Relaxed structures from a DFT study of Cu(hfac)(vtms) adsorbed on Al-terminated θ-CuAl2(001) precovered with 5.5 CH3 per nm²

They can include metastable forms and reference structures, such as a clean host or a free molecule. Learned potentials proposed many of the starting structures, and made any amorphous part.

A slab (Al80C10Cu30H30), relaxed in rev-vdW-DF2 with the first 60 atoms held:
150
Lattice="13.5152 0 0 0 13.5152 0 0 0 22.5" pbc="T T F"
Al 2.275 0.068 6
Al 5.474 0.428 6
Al 13.447 2.275 6
Al 3.131 2.635 6
Al 7.681 2.771 6
Al 10.88 3.131 6
Al 5.338 4.978 6
Al 8.537 5.338 6
Al 13.087 5.474 6
Al 2.771 5.834 6
Al 10.744 7.681 6
Al 0.428 8.041 6
Al 4.978 8.177 6
Al 8.177 8.537 6
Al 2.635 10.384 6
Al 5.834 10.744 6
Al 10.384 10.88 6
Al 0.068 11.24 6
Al 8.041 13.087 6
Al 11.24 13.447 6
Cu 0 0 7.218
Cu 9.461 1.352 7.218
Cu 5.406 2.703 7.218
Cu 1.352 4.055 7.218
Cu 10.812 5.406 7.218
Cu 6.758 6.758 7.218
Cu 2.703 8.109 7.218
Cu 12.164 9.461 7.218
Cu 8.109 10.812 7.218
Cu 4.055 12.164 7.218
Al 3.987 0.924 8.435
Al 7.186 1.284 8.435
Al 11.736 1.419 8.435
Al 1.419 1.779 8.435
Al 9.393 3.627 8.435
Al 12.591 3.987 8.435
Al 3.627 4.122 8.435
Al 6.826 4.482 8.435
Al 1.284 6.33 8.435
Al 4.482 6.69 8.435
Al 9.033 6.826 8.435
Al 12.232 7.186 8.435
Al 6.69 9.033 8.435
Al 9.889 9.393 8.435
Al 0.924 9.529 8.435
Al 4.122 9.889 8.435
Al 12.096 11.736 8.435
Al 1.779 12.096 8.435
Al 6.33 12.232 8.435
Al 9.529 12.591 8.435
Cu 0 0 9.653
Cu 9.461 1.352 9.653
Cu 5.406 2.703 9.653
Cu 1.352 4.055 9.653
Cu 10.812 5.406 9.653
Cu 6.758 6.758 9.653
Cu 2.703 8.109 9.653
Cu 12.164 9.461 9.653
Cu 8.109 10.812 9.653
Cu 4.055 12.164 9.653
Al 13.383 2.281 10.738
Al 5.502 0.413 10.772
Al 10.827 3.137 10.831
Al 5.326 4.965 10.785
Al 2.779 5.828 10.789
Al 10.741 7.678 10.794
Al 5.024 8.253 10.763
Al 8.163 8.559 10.844
Al 2.655 10.387 10.805
Al 0.105 11.222 10.768
Al 8.039 13.074 10.796
Al 2.271 0.024 10.882
Al 3.135 2.63 10.855
Al 8.515 5.273 10.859
Al 13.102 5.514 10.907
Al 0.422 8.019 10.931
Al 5.874 10.807 10.912
Al 10.361 10.838 10.89
Al 11.237 13.451 10.872
Al 7.679 2.762 10.958
Cu 5.401 2.716 12.145
Cu 1.4 4.088 12.14
Cu 10.808 5.373 12.121
Cu 6.765 6.755 12.092
Cu 2.7 8.111 12.107
Cu 4.054 12.134 12.148
Cu 0.005 13.501 12.128
Cu 9.48 1.366 12.181
Cu 12.159 9.413 12.158
Cu 8.08 10.753 12.211
Al 4.454 6.537 12.928
Al 9.064 7.04 12.93
Al 3.976 0.899 13.036
Al 7.089 0.973 13.014
Al 1.442 1.764 13.015
Al 12.623 3.701 12.965
Al 1.033 9.812 13.004
Al 4.302 9.785 13.007
Al 12.07 11.722 13.015
Al 9.537 12.572 13.06
Al 6.427 4.618 13.354
Al 1.766 6.188 13.405
Al 11.714 7.319 13.435
Al 9.998 3.419 13.507
Al 3.554 3.839 13.548
Al 6.864 8.879 13.538
Al 11.724 1.082 13.572
Al 9.963 9.661 13.579
Al 6.208 11.928 13.58
Al 1.872 12.369 13.568
C 6.697 4.62 15.321
C 1.608 6.505 15.36
C 11.903 7.001 15.39
C 11.798 0.722 15.542
C 3.384 3.46 15.513
C 9.802 3.615 15.475
C 7.004 8.486 15.499
C 10.131 10.028 15.544
H 7.569 5.212 15.627
H 12.406 6.05 15.611
H 1.089 7.446 15.584
C 6.047 11.887 15.572
C 1.951 12.557 15.555
H 6.788 3.609 15.741
H 2.639 6.592 15.741
H 7.731 7.692 15.727
H 4.073 2.661 15.83
H 2.361 3.149 15.778
H 9.616 4.659 15.759
H 5.805 5.093 15.76
H 10.879 6.939 15.793
H 6.014 8.142 15.845
H 11.172 10.262 15.817
H 12.249 13.257 15.764
H 2.066 0.078 15.907
H 9.01 2.984 15.902
H 10.759 3.312 15.925
H 1.111 5.688 15.903
H 12.425 7.811 15.917
H 9.503 10.879 15.853
H 2.802 11.969 15.938
H 5.508 12.797 15.888
H 10.796 0.744 15.998
H 12.412 1.492 16.038
H 5.507 11.015 15.968
H 7.046 11.914 16.036
H 1.032 12.144 16.001
H 3.621 4.36 16.102
H 9.818 9.149 16.129
H 7.275 9.377 16.081

A slab (Al80C10Cu30H30), relaxed in rev-vdW-DF2 with the first 60 atoms held:
150
Lattice="13.5152 0 0 0 13.5152 0 0 0 22.5" pbc="T T F"
Al 2.275 0.068 6
Al 5.474 0.428 6
Al 13.447 2.275 6
Al 3.131 2.635 6
Al 7.681 2.771 6
Al 10.88 3.131 6
Al 5.338 4.978 6
Al 8.537 5.338 6
Al 13.087 5.474 6
Al 2.771 5.834 6
Al 10.744 7.681 6
Al 0.428 8.041 6
Al 4.978 8.177 6
Al 8.177 8.537 6
Al 2.635 10.384 6
Al 5.834 10.744 6
Al 10.384 10.88 6
Al 0.068 11.24 6
Al 8.041 13.087 6
Al 11.24 13.447 6
Cu 0 0 7.218
Cu 9.461 1.352 7.218
Cu 5.406 2.703 7.218
Cu 1.352 4.055 7.218
Cu 10.812 5.406 7.218
Cu 6.758 6.758 7.218
Cu 2.703 8.109 7.218
Cu 12.164 9.461 7.218
Cu 8.109 10.812 7.218
Cu 4.055 12.164 7.218
Al 3.987 0.924 8.435
Al 7.186 1.284 8.435
Al 11.736 1.419 8.435
Al 1.419 1.779 8.435
Al 9.393 3.627 8.435
Al 12.591 3.987 8.435
Al 3.627 4.122 8.435
Al 6.826 4.482 8.435
Al 1.284 6.33 8.435
Al 4.482 6.69 8.435
Al 9.033 6.826 8.435
Al 12.232 7.186 8.435
Al 6.69 9.033 8.435
Al 9.889 9.393 8.435
Al 0.924 9.529 8.435
Al 4.122 9.889 8.435
Al 12.096 11.736 8.435
Al 1.779 12.096 8.435
Al 6.33 12.232 8.435
Al 9.529 12.591 8.435
Cu 0 0 9.653
Cu 9.461 1.352 9.653
Cu 5.406 2.703 9.653
Cu 1.352 4.055 9.653
Cu 10.812 5.406 9.653
Cu 6.758 6.758 9.653
Cu 2.703 8.109 9.653
Cu 12.164 9.461 9.653
Cu 8.109 10.812 9.653
Cu 4.055 12.164 9.653
Al 2.3 0.142 10.742
Al 11.215 13.373 10.743
Al 7.658 2.731 10.82
Al 5.267 4.974 10.763
Al 8.546 5.276 10.761
Al 2.708 5.849 10.846
Al 10.807 7.666 10.846
Al 4.969 8.239 10.761
Al 8.248 8.541 10.763
Al 5.857 10.785 10.82
Al 5.503 0.43 10.909
Al 13.487 2.274 10.897
Al 3.138 2.706 10.88
Al 10.862 3.132 10.859
Al 13.099 5.506 10.867
Al 0.417 8.009 10.867
Al 2.653 10.384 10.858
Al 10.377 10.809 10.88
Al 0.027 11.241 10.897
Al 8.012 13.085 10.909
Cu -0.001 0 12.122
Cu 5.397 2.721 12.127
Cu 10.787 5.413 12.131
Cu 6.757 6.758 12.077
Cu 2.728 8.103 12.131
Cu 8.118 10.795 12.127
Cu 9.398 1.372 12.155
Cu 1.375 4.061 12.209
Cu 12.139 9.454 12.209
Cu 4.116 12.144 12.154
Al 3.712 0.977 12.971
Al 11.697 1.367 13.044
Al 12.546 3.888 13.003
Al 7.059 4.508 12.958
Al 4.516 6.466 12.97
Al 8.998 7.05 12.97
Al 6.455 9.009 12.958
Al 0.968 9.628 13.003
Al 1.817 12.149 13.044
Al 9.802 12.54 12.971
Al 7.338 1.874 13.472
Al 1.898 6.142 13.502
Al 11.614 7.375 13.503
Al 6.176 11.644 13.471
Al 1.136 1.819 13.569
Al 9.686 3.6 13.558
Al 3.622 3.825 13.564
Al 9.891 9.691 13.564
Al 3.828 9.917 13.558
Al 12.378 11.697 13.569
C 7.101 1.613 15.424
C 1.623 6.452 15.444
C 11.886 7.066 15.446
C 6.411 11.911 15.422
C 0.768 1.844 15.538
C 3.816 3.571 15.54
C 9.995 3.624 15.538
C 3.518 9.896 15.538
C 9.694 9.947 15.54
C 12.744 11.671 15.538
H 6.14 1.142 15.671
H 12.421 6.131 15.659
H 1.086 7.386 15.654
H 7.371 12.382 15.669
H 13.353 1.31 15.789
H 3.965 2.52 15.829
H 10.974 4.051 15.803
H 2.543 9.461 15.803
H 9.545 10.999 15.827
H 0.157 12.208 15.79
H 7.91 1.024 15.88
H 7.111 2.616 15.879
H 0.679 2.874 15.917
H 4.705 4.14 15.863
H 1.089 5.626 15.937
H 2.624 6.53 15.897
H 10.884 6.989 15.897
H 12.419 7.892 15.94
H 8.805 9.38 15.862
H 12.837 10.641 15.917
H 6.4 10.909 15.88
H 5.601 12.501 15.873
H 9.94 2.611 15.966
H 9.217 4.236 16.024
H 4.301 9.294 16.028
H 3.563 10.912 15.962
H 1.595 1.359 16.081
H 2.949 3.959 16.094
H 10.561 9.561 16.096
H 11.915 12.153 16.08

A slab (Al80C10Cu30H30), relaxed in rev-vdW-DF2 with the first 60 atoms held:
150
Lattice="13.5152 0 0 0 13.5152 0 0 0 22.5" pbc="T T F"
Al 2.275 0.068 6
Al 5.474 0.428 6
Al 13.447 2.275 6
Al 3.131 2.635 6
Al 7.681 2.771 6
Al 10.88 3.131 6
Al 5.338 4.978 6
Al 8.537 5.338 6
Al 13.087 5.474 6
Al 2.771 5.834 6
Al 10.744 7.681 6
Al 0.428 8.041 6
Al 4.978 8.177 6
Al 8.177 8.537 6
Al 2.635 10.384 6
Al 5.834 10.744 6
Al 10.384 10.88 6
Al 0.068 11.24 6
Al 8.041 13.087 6
Al 11.24 13.447 6
Cu 0 0 7.218
Cu 9.461 1.352 7.218
Cu 5.406 2.703 7.218
Cu 1.352 4.055 7.218
Cu 10.812 5.406 7.218
Cu 6.758 6.758 7.218
Cu 2.703 8.109 7.218
Cu 12.164 9.461 7.218
Cu 8.109 10.812 7.218
Cu 4.055 12.164 7.218
Al 3.987 0.924 8.435
Al 7.186 1.284 8.435
Al 11.736 1.419 8.435
Al 1.419 1.779 8.435
Al 9.393 3.627 8.435
Al 12.591 3.987 8.435
Al 3.627 4.122 8.435
Al 6.826 4.482 8.435
Al 1.284 6.33 8.435
Al 4.482 6.69 8.435
Al 9.033 6.826 8.435
Al 12.232 7.186 8.435
Al 6.69 9.033 8.435
Al 9.889 9.393 8.435
Al 0.924 9.529 8.435
Al 4.122 9.889 8.435
Al 12.096 11.736 8.435
Al 1.779 12.096 8.435
Al 6.33 12.232 8.435
Al 9.529 12.591 8.435
Cu 0 0 9.653
Cu 9.461 1.352 9.653
Cu 5.406 2.703 9.653
Cu 1.352 4.055 9.653
Cu 10.812 5.406 9.653
Cu 6.758 6.758 9.653
Cu 2.703 8.109 9.653
Cu 12.164 9.461 9.653
Cu 8.109 10.812 9.653
Cu 4.055 12.164 9.653
Al 2.284 0.141 10.735
Al 3.147 2.698 10.833
Al 7.655 2.741 10.825
Al 8.542 5.301 10.761
Al 13.092 5.504 10.778
Al 0.418 8.042 10.787
Al 4.962 8.194 10.789
Al 8.263 8.53 10.763
Al 2.618 10.386 10.847
Al 5.827 10.737 10.778
Al 11.22 13.386 10.75
Al 5.505 0.422 10.905
Al 13.454 2.278 10.871
Al 10.846 3.142 10.874
Al 5.284 5 10.881
Al 10.816 7.675 10.909
Al 10.377 10.816 10.877
Al 0.006 11.244 10.901
Al 8.012 13.094 10.916
Al 2.772 5.843 10.954
Cu 13.5 0.006 12.123
Cu 5.393 2.723 12.138
Cu 10.788 5.423 12.136
Cu 6.736 6.787 12.096
Cu 8.137 10.818 12.102
Cu 4.08 12.13 12.124
Cu 9.398 1.383 12.172
Cu 1.367 4.046 12.174
Cu 2.726 8.127 12.154
Cu 12.109 9.462 12.21
Al 6.543 9.117 12.932
Al 3.705 0.908 12.968
Al 11.712 1.437 13.023
Al 12.572 3.973 13.028
Al 7.097 4.53 12.953
Al 0.987 6.444 13.01
Al 9.05 7.027 12.994
Al 1.766 12.082 13.007
Al 9.814 12.545 12.976
Al 0.905 9.548 13.055
Al 6.226 11.867 13.323
Al 4.635 7.174 13.404
Al 7.346 1.911 13.508
Al 3.426 3.542 13.494
Al 9.898 9.647 13.546
Al 3.849 10.007 13.549
Al 1.092 1.8 13.565
Al 9.696 3.622 13.573
Al 11.92 7.268 13.572
Al 12.376 11.68 13.582
C 6.47 12.073 15.282
C 4.69 6.873 15.365
C 0.717 1.785 15.534
C 7.065 1.754 15.471
C 10.021 3.647 15.549
C 3.614 3.776 15.457
C 9.677 9.948 15.514
C 3.488 10.185 15.515
H 7.411 12.578 15.538
H 5.334 6.025 15.635
C 11.804 7.173 15.565
C 12.737 11.69 15.551
H 6.085 1.319 15.712
H 4.652 3.997 15.742
H 9.379 10.98 15.749
H 6.518 11.053 15.696
H 13.254 1.337 15.769
H 11.021 4.031 15.803
H 3.698 6.723 15.814
H 5.129 7.78 15.809
H 2.717 9.471 15.847
H 3.141 11.199 15.773
H 0.126 12.267 15.798
H 5.639 12.602 15.77
H 3.336 2.818 15.921
H 7.088 2.778 15.876
H 2.959 4.556 15.868
H 12.268 6.229 15.894
H 8.88 9.276 15.876
H 12.872 10.669 15.941
H 7.844 1.172 15.982
H 9.924 2.641 15.986
H 0.732 2.803 15.953
H 9.277 4.299 16.035
H 10.781 7.21 15.965
H 12.381 7.999 16.013
H 1.49 1.196 16.057
H 10.593 9.718 16.076
H 4.402 9.988 16.097
H 11.887 12.144 16.086

A slab (Al80C10Cu30H30), relaxed in rev-vdW-DF2 with the first 60 atoms held:
150
Lattice="13.5152 0 0 0 13.5152 0 0 0 22.5" pbc="T T F"
Al 2.275 0.068 6
Al 5.474 0.428 6
Al 13.447 2.275 6
Al 3.131 2.635 6
Al 7.681 2.771 6
Al 10.88 3.131 6
Al 5.338 4.978 6
Al 8.537 5.338 6
Al 13.087 5.474 6
Al 2.771 5.834 6
Al 10.744 7.681 6
Al 0.428 8.041 6
Al 4.978 8.177 6
Al 8.177 8.537 6
Al 2.635 10.384 6
Al 5.834 10.744 6
Al 10.384 10.88 6
Al 0.068 11.24 6
Al 8.041 13.087 6
Al 11.24 13.447 6
Cu 0 0 7.218
Cu 9.461 1.352 7.218
Cu 5.406 2.703 7.218
Cu 1.352 4.055 7.218
Cu 10.812 5.406 7.218
Cu 6.758 6.758 7.218
Cu 2.703 8.109 7.218
Cu 12.164 9.461 7.218
Cu 8.109 10.812 7.218
Cu 4.055 12.164 7.218
Al 3.987 0.924 8.435
Al 7.186 1.284 8.435
Al 11.736 1.419 8.435
Al 1.419 1.779 8.435
Al 9.393 3.627 8.435
Al 12.591 3.987 8.435
Al 3.627 4.122 8.435
Al 6.826 4.482 8.435
Al 1.284 6.33 8.435
Al 4.482 6.69 8.435
Al 9.033 6.826 8.435
Al 12.232 7.186 8.435
Al 6.69 9.033 8.435
Al 9.889 9.393 8.435
Al 0.924 9.529 8.435
Al 4.122 9.889 8.435
Al 12.096 11.736 8.435
Al 1.779 12.096 8.435
Al 6.33 12.232 8.435
Al 9.529 12.591 8.435
Cu 0 0 9.653
Cu 9.461 1.352 9.653
Cu 5.406 2.703 9.653
Cu 1.352 4.055 9.653
Cu 10.812 5.406 9.653
Cu 6.758 6.758 9.653
Cu 2.703 8.109 9.653
Cu 12.164 9.461 9.653
Cu 8.109 10.812 9.653
Cu 4.055 12.164 9.653
Al 5.531 0.415 10.842
Al 13.387 2.293 10.751
Al 5.294 4.969 10.758
Al 8.537 5.261 10.75
Al 2.743 5.844 10.82
Al 10.752 7.681 10.791
Al 5.015 8.241 10.781
Al 8.189 8.563 10.833
Al 2.656 10.391 10.793
Al 0.114 11.219 10.761
Al 2.279 0.04 10.88
Al 3.141 2.66 10.867
Al 7.673 2.7 10.851
Al 10.823 3.131 10.868
Al 13.094 5.505 10.914
Al 0.428 8.017 10.922
Al 5.868 10.803 10.855
Al 10.375 10.852 10.878
Al 8.031 13.082 10.885
Al 11.245 13.484 10.897
Cu 5.432 2.721 12.133
Cu 10.812 5.381 12.108
Cu 6.783 6.793 12.08
Cu 2.708 8.074 12.119
Cu 12.175 9.413 12.145
Cu 4.079 12.156 12.148
Cu 0.017 13.511 12.132
Cu 9.465 1.379 12.213
Cu 1.381 4.107 12.166
Cu 8.099 10.756 12.206
Al 9.082 7.015 12.931
Al 3.916 0.951 12.988
Al 12.546 3.698 12.968
Al 7.056 4.533 12.971
Al 4.544 6.439 12.954
Al 1.053 9.802 12.995
Al 4.237 9.755 13.009
Al 12.146 11.705 13.038
Al 9.635 12.551 13.025
Al 1.391 1.802 13.052
Al 11.755 7.311 13.4
Al 7.396 1.924 13.519
Al 1.925 6.139 13.508
Al 6.867 8.834 13.544
Al 6.133 11.591 13.523
Al 11.699 1.122 13.579
Al 9.705 3.632 13.564
Al 3.624 3.81 13.561
Al 9.992 9.655 13.568
Al 1.88 12.364 13.554
C 12.024 7.031 15.345
C 7.158 1.618 15.465
C 3.659 3.493 15.54
C 9.971 3.828 15.54
C 1.737 6.451 15.46
C 7.008 8.403 15.498
C 10.146 10.01 15.537
C 6.173 11.954 15.475
C 1.998 12.552 15.541
C 11.713 0.776 15.551
H 12.562 6.101 15.569
H 6.176 1.198 15.715
H 1.259 7.416 15.679
H 7.622 7.508 15.689
H 4.085 2.512 15.798
H 11.004 4.094 15.808
H 11.019 6.951 15.788
H 12.547 7.868 15.829
H 11.177 10.283 15.815
H 7.153 12.289 15.843
H 5.416 12.697 15.765
H 12.31 13.4 15.8
H 2.26 0.049 15.887
H 10.696 0.621 15.946
H 7.934 0.965 15.89
H 9.311 4.64 15.891
H 2.759 6.478 15.871
H 5.988 8.194 15.866
H 9.484 10.832 15.852
H 2.76 11.852 15.922
H 7.236 2.602 15.954
H 2.649 3.55 15.976
H 4.277 4.267 16.024
H 1.183 5.658 15.982
H 5.923 11.01 15.982
H 1.033 12.275 15.997
H 12.152 1.637 16.08
H 9.699 2.914 16.087
H 9.869 9.113 16.112
H 7.419 9.232 16.091

A slab (Al80C20Cu31F6H43O2Si), relaxed in rev-vdW-DF2 with the first 60 atoms held:
183
Lattice="13.5152 0 0 0 13.5152 0 0 0 27.5" pbc="T T F"
Al 2.275 0.068 6
Al 5.474 0.428 6
Al 13.447 2.275 6
Al 3.131 2.635 6
Al 7.681 2.771 6
Al 10.88 3.131 6
Al 5.338 4.978 6
Al 8.537 5.338 6
Al 13.087 5.474 6
Al 2.771 5.834 6
Al 10.744 7.681 6
Al 0.428 8.041 6
Al 4.978 8.177 6
Al 8.177 8.537 6
Al 2.635 10.384 6
Al 5.834 10.744 6
Al 10.384 10.88 6
Al 0.068 11.24 6
Al 8.041 13.087 6
Al 11.24 13.447 6
Cu 0 0 7.218
Cu 9.461 1.352 7.218
Cu 5.406 2.703 7.218
Cu 1.352 4.055 7.218
Cu 10.812 5.406 7.218
Cu 6.758 6.758 7.218
Cu 2.703 8.109 7.218
Cu 12.164 9.461 7.218
Cu 8.109 10.812 7.218
Cu 4.055 12.164 7.218
Al 3.987 0.924 8.435
Al 7.186 1.284 8.435
Al 11.736 1.419 8.435
Al 1.419 1.779 8.435
Al 9.393 3.627 8.435
Al 12.591 3.987 8.435
Al 3.627 4.122 8.435
Al 6.826 4.482 8.435
Al 1.284 6.33 8.435
Al 4.482 6.69 8.435
Al 9.033 6.826 8.435
Al 12.232 7.186 8.435
Al 6.69 9.033 8.435
Al 9.889 9.393 8.435
Al 0.924 9.529 8.435
Al 4.122 9.889 8.435
Al 12.096 11.736 8.435
Al 1.779 12.096 8.435
Al 6.33 12.232 8.435
Al 9.529 12.591 8.435
Cu 0 0 9.653
Cu 9.461 1.352 9.653
Cu 5.406 2.703 9.653
Cu 1.352 4.055 9.653
Cu 10.812 5.406 9.653
Cu 6.758 6.758 9.653
Cu 2.703 8.109 9.653
Cu 12.164 9.461 9.653
Cu 8.109 10.812 9.653
Cu 4.055 12.164 9.653
Al 5.471 0.394 10.799
Al 7.699 2.775 10.831
Al 10.868 3.108 10.81
Al 5.321 4.989 10.798
Al 8.522 5.312 10.846
Al 2.744 5.85 10.794
Al 10.698 7.697 10.776
Al 0.413 7.996 10.846
Al 4.997 8.246 10.778
Al 2.664 10.393 10.849
Al 0.051 11.269 10.825
Al 8.048 13.066 10.814
Al 13.453 2.255 10.865
Al 3.101 2.536 10.871
Al 13.074 5.509 10.868
Al 8.092 8.546 10.893
Al 5.817 10.774 10.913
Al 10.384 10.957 10.85
Al 2.248 0 11.028
Al 11.248 13.466 11.002
Cu 5.431 2.749 12.101
Cu 1.327 4.083 12.113
Cu 10.761 5.45 12.107
Cu 6.742 6.703 12.073
Cu 2.718 8.12 12.07
Cu 12.16 9.45 12.085
Cu 9.435 1.312 12.15
Cu 8.007 10.794 12.18
Cu 4.027 12.086 12.196
Cu 13.495 0.016 12.258
Al 12.418 3.872 12.95
Al 9.814 9.32 12.941
Al 1.022 9.675 12.913
Al 7.047 1.095 12.973
Al 3.673 4.265 12.955
Al 4.539 6.808 13.09
Al 4.137 0.869 13.185
Al 9.311 3.602 13.16
Al 8.949 6.772 13.191
Al 6.646 4.532 13.417
Al 1.746 6.226 13.373
Al 11.724 7.366 13.394
Al 8.958 12.706 13.444
Al 11.574 1.304 13.489
Al 0.847 2.052 13.533
Al 6.766 8.793 13.526
Al 4.033 9.778 13.516
Al 12.6 11.501 13.478
Al 6.142 11.906 13.557
Al 1.855 12.219 13.555
O 8.442 6.693 14.917
C 4.041 1.383 15.1
H 4.207 2.465 15.205
O 6.293 4.771 15.195
Cu 8.591 4.597 15.301
C 1.431 6.527 15.3
C 7.481 7.672 15.333
C 11.823 7.194 15.367
C 3.434 9.533 15.424
C 12.285 11.042 15.399
C 9.19 12.443 15.393
C 11.502 1.172 15.476
C 1.032 2.542 15.465
H 0.839 7.43 15.489
H 2.341 9.457 15.53
C 5.86 11.894 15.537
C 1.842 12.418 15.546
H 4.899 0.881 15.57
H 13.052 10.288 15.644
H 11.306 10.572 15.559
H 3.14 1.104 15.65
H 1.994 3.034 15.653
H 0.24 3.278 15.678
H 12.254 6.236 15.689
H 10.78 7.243 15.708
H 8.663 11.529 15.692
H 4.84 12.242 15.747
H 10.228 12.372 15.722
H 10.462 1.135 15.817
H 0.951 5.673 15.798
H 2.415 6.682 15.758
H 3.852 8.574 15.766
F 9.252 9.217 15.846
H 12.032 0.3 15.884
H 11.975 2.067 15.901
C 5.811 5.815 15.899
H 12.37 8.014 15.853
H 1.192 13.246 15.861
H 8.725 13.29 15.916
H 7.344 1.372 16.032
C 6.281 7.088 15.96
H 5.977 10.907 15.992
H 1.434 11.495 15.981
H 2.838 12.574 15.978
H 6.566 12.581 16.022
H 3.787 10.319 16.104
H 12.401 11.873 16.107
H 0.919 1.712 16.175
F 3.764 4.631 16.252
C 8.177 8.552 16.367
H 10.38 3.23 16.562
H 5.733 7.759 16.624
H 6.266 2.57 16.771
C 4.724 5.38 16.863
H 10.228 5.656 16.906
F 7.347 9.489 16.889
C 6.984 1.769 16.996
C 9.465 3.627 17.015
C 9.407 4.992 17.189
F 8.671 7.852 17.429
H 6.445 0.963 17.519
F 4.104 6.412 17.477
F 5.243 4.587 17.843
H 8.619 5.453 17.79
H 9.906 0.417 17.868
Si 8.394 2.435 18.033
C 9.509 1.059 18.665
H 10.364 1.476 19.219
H 7.169 4.269 19.255
H 8.942 0.419 19.359
C 7.738 3.37 19.524
H 7.066 2.719 20.107
H 8.566 3.673 20.183

A slab (Al80C20Cu31F6H43O2Si), relaxed in rev-vdW-DF2 with the first 60 atoms held:
183
Lattice="13.5152 0 0 0 13.5152 0 0 0 27.5" pbc="T T F"
Al 2.275 0.068 6
Al 5.474 0.428 6
Al 13.447 2.275 6
Al 3.131 2.635 6
Al 7.681 2.771 6
Al 10.88 3.131 6
Al 5.338 4.978 6
Al 8.537 5.338 6
Al 13.087 5.474 6
Al 2.771 5.834 6
Al 10.744 7.681 6
Al 0.428 8.041 6
Al 4.978 8.177 6
Al 8.177 8.537 6
Al 2.635 10.384 6
Al 5.834 10.744 6
Al 10.384 10.88 6
Al 0.068 11.24 6
Al 8.041 13.087 6
Al 11.24 13.447 6
Cu 0 0 7.218
Cu 9.461 1.352 7.218
Cu 5.406 2.703 7.218
Cu 1.352 4.055 7.218
Cu 10.812 5.406 7.218
Cu 6.758 6.758 7.218
Cu 2.703 8.109 7.218
Cu 12.164 9.461 7.218
Cu 8.109 10.812 7.218
Cu 4.055 12.164 7.218
Al 3.987 0.924 8.435
Al 7.186 1.284 8.435
Al 11.736 1.419 8.435
Al 1.419 1.779 8.435
Al 9.393 3.627 8.435
Al 12.591 3.987 8.435
Al 3.627 4.122 8.435
Al 6.826 4.482 8.435
Al 1.284 6.33 8.435
Al 4.482 6.69 8.435
Al 9.033 6.826 8.435
Al 12.232 7.186 8.435
Al 6.69 9.033 8.435
Al 9.889 9.393 8.435
Al 0.924 9.529 8.435
Al 4.122 9.889 8.435
Al 12.096 11.736 8.435
Al 1.779 12.096 8.435
Al 6.33 12.232 8.435
Al 9.529 12.591 8.435
Cu 0 0 9.653
Cu 9.461 1.352 9.653
Cu 5.406 2.703 9.653
Cu 1.352 4.055 9.653
Cu 10.812 5.406 9.653
Cu 6.758 6.758 9.653
Cu 2.703 8.109 9.653
Cu 12.164 9.461 9.653
Cu 8.109 10.812 9.653
Cu 4.055 12.164 9.653
Al 7.693 2.762 10.826
Al 5.333 4.974 10.805
Al 8.528 5.309 10.836
Al 2.776 5.853 10.777
Al 10.714 7.679 10.786
Al 5.005 8.253 10.775
Al 10.408 10.905 10.751
Al 0.074 11.245 10.848
Al 8.001 13.067 10.762
Al 11.261 13.455 10.833
Al 5.423 0.421 10.865
Al 13.414 2.281 10.907
Al 3.092 2.541 10.857
Al 10.889 3.14 10.928
Al 13.07 5.513 10.859
Al 0.427 7.996 10.85
Al 8.127 8.522 10.873
Al 2.695 10.404 10.897
Al 5.821 10.776 10.948
Al 2.264 13.509 11.041
Cu 9.524 1.311 12.137
Cu 5.434 2.687 12.139
Cu 1.345 4.11 12.088
Cu 10.764 5.427 12.118
Cu 6.75 6.705 12.069
Cu 2.719 8.123 12.072
Cu 12.17 9.409 12.087
Cu 8.028 10.745 12.139
Cu 13.499 13.449 12.197
Cu 4.079 12.134 12.253
Al 0.989 9.673 12.94
Al 7.246 0.993 12.961
Al 3.694 4.253 12.952
Al 9.841 9.336 12.97
Al 9.649 12.383 12.958
Al 9.186 3.59 13.121
Al 12.604 4.104 13.135
Al 4.543 6.816 13.087
Al 1.361 1.815 13.162
Al 8.948 6.752 13.215
Al 6.565 4.55 13.416
Al 1.766 6.219 13.372
Al 11.704 7.35 13.436
Al 11.557 0.712 13.521
Al 6.809 8.783 13.511
Al 4.022 9.815 13.49
Al 12.299 11.457 13.542
Al 6.303 11.892 13.531
Al 1.846 12.194 13.526
Al 4.623 0.741 13.553
O 8.43 6.672 14.934
C 1.637 2.145 15.104
C 12.406 3.995 15.102
O 6.229 4.793 15.201
H 1.925 3.194 15.263
Cu 8.441 4.477 15.295
C 1.502 6.712 15.273
H 11.512 4.572 15.376
C 11.763 7.322 15.423
H 0.799 7.548 15.386
C 7.495 7.672 15.353
C 3.544 9.693 15.441
C 11.463 0.808 15.506
C 4.77 1.277 15.476
H 12.317 2.986 15.507
C 12.355 11.05 15.505
C 6.333 11.621 15.5
C 1.823 12.453 15.505
H 2.362 1.499 15.601
H 0.665 1.988 15.595
H 4.418 2.31 15.609
H 13.285 4.464 15.567
H 2.48 7.06 15.628
H 2.484 9.446 15.593
H 5.843 1.263 15.721
H 13.034 10.212 15.725
H 8.097 0.775 15.809
H 10.77 1.598 15.817
H 10.742 7.08 15.752
H 12.017 8.315 15.82
F 9.13 9.396 15.823
H 5.915 10.665 15.825
H 11.342 10.759 15.83
H 7.379 11.665 15.836
H 1.066 13.188 15.806
H 1.18 5.889 15.926
C 5.763 5.857 15.887
H 12.447 6.584 15.851
H 4.133 8.883 15.897
H 2.797 12.769 15.901
H 11.058 13.366 15.86
H 12.435 0.958 15.997
C 6.278 7.112 15.964
H 3.762 10.619 15.986
H 1.567 11.495 15.976
H 5.773 12.419 16.006
H 12.676 11.905 16.111
H 4.252 0.632 16.2
F 3.713 4.677 16.252
C 8.201 8.557 16.387
H 5.738 7.792 16.623
H 10.333 3.367 16.679
C 4.651 5.47 16.843
C 8.314 0.518 16.859
H 9.191 13.372 16.867
C 9.308 3.515 17.04
H 9.675 5.644 17.142
F 7.343 9.341 17.079
H 7.461 13.456 17.243
C 8.964 4.827 17.285
F 8.886 7.837 17.32
F 4.008 6.532 17.379
H 8.04 5.09 17.811
Si 8.563 2.028 17.945
F 5.149 4.747 17.885
H 6.124 2.552 18.033
H 10.842 1.424 18.779
C 6.936 2.45 18.766
C 9.869 1.641 19.245
H 6.668 1.623 19.443
H 6.977 3.37 19.366
H 9.572 0.754 19.828
H 10.004 2.479 19.945
